Relaxed structures from a DFT study of Si3H8 adsorbed on Ru/Si-terminated CsCl-type RuSi(110)

They can include metastable forms and reference structures, such as a clean host or a free molecule. Learned potentials proposed many of the starting structures, and made any amorphous part.

A slab (H8Ru32Si35), relaxed in rev-vdW-DF2 with the first 32 atoms held:
75
Lattice="10.1525 0 0 -3.3842 9.5719 0 0 0 25" pbc="T T F"
Ru 0.846 1.196 6
Si 3.384 1.196 6
Ru 5.922 1.196 6
Si 8.46 1.196 6
Si 0 3.59 6
Ru 2.538 3.59 6
Si 5.076 3.59 6
Ru 7.614 3.59 6
Ru -0.846 5.982 6
Si 1.692 5.982 6
Ru 4.23 5.982 6
Si 6.768 5.982 6
Si -1.692 8.375 6
Ru 0.846 8.375 6
Si 3.384 8.375 6
Ru 5.922 8.375 6
Si 0 0 8.072
Ru 2.538 0 8.072
Si 5.076 0 8.072
Ru 7.614 0 8.072
Ru -0.846 2.393 8.072
Si 1.692 2.393 8.072
Ru 4.23 2.393 8.072
Si 6.768 2.393 8.072
Si -1.692 4.786 8.072
Ru 0.846 4.786 8.072
Si 3.384 4.786 8.072
Ru 5.922 4.786 8.072
Ru -2.538 7.179 8.072
Si 0 7.179 8.072
Ru 2.538 7.179 8.072
Si 5.076 7.179 8.072
Ru 5.976 1.155 10.133
Ru 2.532 3.58 10.065
Ru 7.672 3.552 10.134
Ru -0.903 6.019 10.134
Ru 4.237 5.991 10.065
Ru 0.792 8.417 10.134
Ru 0.849 1.2 10.161
Si 3.406 1.226 10.168
Si 8.456 1.198 10.165
Si 0.021 3.62 10.168
Si 5.064 3.598 10.162
Si 1.704 5.974 10.162
Si 6.748 5.952 10.168
Si 3.362 8.346 10.168
Si -1.689 8.372 10.165
Ru 5.92 8.372 10.161
Si 0 0 12.127
Ru 4.233 2.424 12.101
Ru 0.873 4.799 12.101
Ru 5.895 4.772 12.1
Ru 2.535 7.147 12.1
Si 5.077 0 12.232
Si 1.723 2.437 12.225
Si -1.692 4.786 12.232
Si 5.045 7.135 12.225
Ru 7.618 0.004 12.31
Si 6.72 2.427 12.269
Ru 9.307 2.386 12.313
Si 0.049 7.145 12.269
Ru -2.538 7.186 12.311
Ru -0.849 9.569 12.312
Si 3.384 4.786 12.435
H 2.696 0.28 13.968
H -0.638 2.638 13.968
H 7.411 6.943 13.97
H 4.079 9.3 13.969
Si 8.555 1.132 14.3
Si -1.784 8.443 14.3
H 7.583 1.819 15.214
H -0.812 7.756 15.214
Si 0.002 0.003 15.617
H 0.706 0.999 16.49
H 6.07 8.584 16.498

A slab (H8Ru32Si35), relaxed in rev-vdW-DF2 with the first 32 atoms held:
75
Lattice="10.1525 0 0 -3.3842 9.5719 0 0 0 25" pbc="T T F"
Ru 0.846 1.196 6
Si 3.384 1.196 6
Ru 5.922 1.196 6
Si 8.46 1.196 6
Si 0 3.59 6
Ru 2.538 3.59 6
Si 5.076 3.59 6
Ru 7.614 3.59 6
Ru -0.846 5.982 6
Si 1.692 5.982 6
Ru 4.23 5.982 6
Si 6.768 5.982 6
Si -1.692 8.375 6
Ru 0.846 8.375 6
Si 3.384 8.375 6
Ru 5.922 8.375 6
Si 0 0 8.072
Ru 2.538 0 8.072
Si 5.076 0 8.072
Ru 7.614 0 8.072
Ru -0.846 2.393 8.072
Si 1.692 2.393 8.072
Ru 4.23 2.393 8.072
Si 6.768 2.393 8.072
Si -1.692 4.786 8.072
Ru 0.846 4.786 8.072
Si 3.384 4.786 8.072
Ru 5.922 4.786 8.072
Ru -2.538 7.179 8.072
Si 0 7.179 8.072
Ru 2.538 7.179 8.072
Si 5.076 7.179 8.072
Ru 0.812 1.221 10.146
Ru 5.964 1.169 10.121
Ru 2.502 3.614 10.115
Ru 7.645 3.567 10.142
Ru -0.807 5.953 10.118
Ru 4.231 5.983 10.079
Ru 0.844 8.377 10.08
Ru 5.885 8.404 10.119
Si 3.394 1.19 10.181
Si 8.458 1.192 10.171
Si 0.004 3.595 10.167
Si 5.065 3.595 10.178
Si 1.707 6.001 10.157
Si 6.759 5.99 10.18
Si -1.682 8.367 10.18
Si 3.37 8.355 10.156
Ru 4.231 2.394 12.109
Ru 5.879 4.813 12.126
Ru -2.533 7.177 12.109
Ru 2.536 7.18 12.101
Ru -0.811 9.545 12.129
Si 1.745 2.339 12.235
Si 6.711 2.449 12.233
Ru 0.844 4.773 12.249
Si 8.392 4.817 12.227
Si -3.314 9.539 12.234
Si 5.083 0.024 12.264
Ru 7.629 0.003 12.259
Ru 9.291 2.404 12.339
Si 3.376 4.763 12.265
Si -0.018 7.166 12.269
Si 5.097 7.191 12.261
H 0.961 4.957 13.953
H 4.113 9.389 13.961
Si 8.451 1.23 14.29
Si 0.033 3.532 14.309
H 1.123 2.831 15.075
H 9.414 0.538 15.207
H 7.428 1.89 15.165
H 7.425 4.754 15.482
Si -1.317 4.589 15.941
H -0.742 5.932 16.259
H -1.295 3.747 17.176

A slab (H8Ru32Si35), relaxed in rev-vdW-DF2 with the first 32 atoms held:
75
Lattice="10.1525 0 0 -3.3842 9.5719 0 0 0 25" pbc="T T F"
Ru 0.846 1.196 6
Si 3.384 1.196 6
Ru 5.922 1.196 6
Si 8.46 1.196 6
Si 0 3.59 6
Ru 2.538 3.59 6
Si 5.076 3.59 6
Ru 7.614 3.59 6
Ru -0.846 5.982 6
Si 1.692 5.982 6
Ru 4.23 5.982 6
Si 6.768 5.982 6
Si -1.692 8.375 6
Ru 0.846 8.375 6
Si 3.384 8.375 6
Ru 5.922 8.375 6
Si 0 0 8.072
Ru 2.538 0 8.072
Si 5.076 0 8.072
Ru 7.614 0 8.072
Ru -0.846 2.393 8.072
Si 1.692 2.393 8.072
Ru 4.23 2.393 8.072
Si 6.768 2.393 8.072
Si -1.692 4.786 8.072
Ru 0.846 4.786 8.072
Si 3.384 4.786 8.072
Ru 5.922 4.786 8.072
Ru -2.538 7.179 8.072
Si 0 7.179 8.072
Ru 2.538 7.179 8.072
Si 5.076 7.179 8.072
Ru 0.796 1.217 10.131
Ru 5.947 1.161 10.11
Ru 2.493 3.601 10.129
Ru 7.647 3.552 10.128
Ru -0.815 5.941 10.133
Ru 4.184 5.995 10.114
Ru 0.87 8.34 10.11
Ru 5.885 8.384 10.108
Si 3.398 1.196 10.174
Si 8.438 1.164 10.17
Si -0.011 3.574 10.15
Si 5.085 3.592 10.178
Si 1.683 5.97 10.153
Si 6.764 5.994 10.175
Si -1.693 8.384 10.178
Si 3.367 8.351 10.175
Ru 2.57 0.029 12.109
Ru 4.263 2.394 12.113
Ru 5.932 4.831 12.11
Ru -2.54 7.205 12.113
Si 6.731 2.468 12.232
Si 3.444 4.74 12.216
Ru 2.453 7.08 12.245
Si -0.064 7.226 12.215
Ru 4.192 9.498 12.228
Si -3.307 9.563 12.231
Si 5.07 0.011 12.273
Ru 9.229 2.308 12.324
Si 1.765 2.369 12.256
Ru 0.792 4.681 12.319
Si 8.418 4.841 12.256
Si 5.093 7.174 12.273
H 2.573 7.208 13.976
H 4.112 9.412 13.96
Si 8.451 1.191 14.316
Si -0.049 3.51 14.273
Si 1.6 5.853 14.305
H 9.412 0.465 15.206
H 7.44 1.85 15.204
H 0.926 2.812 15.177
H -1.018 4.207 15.185
H 2.602 5.183 15.194
H 0.63 6.575 15.189
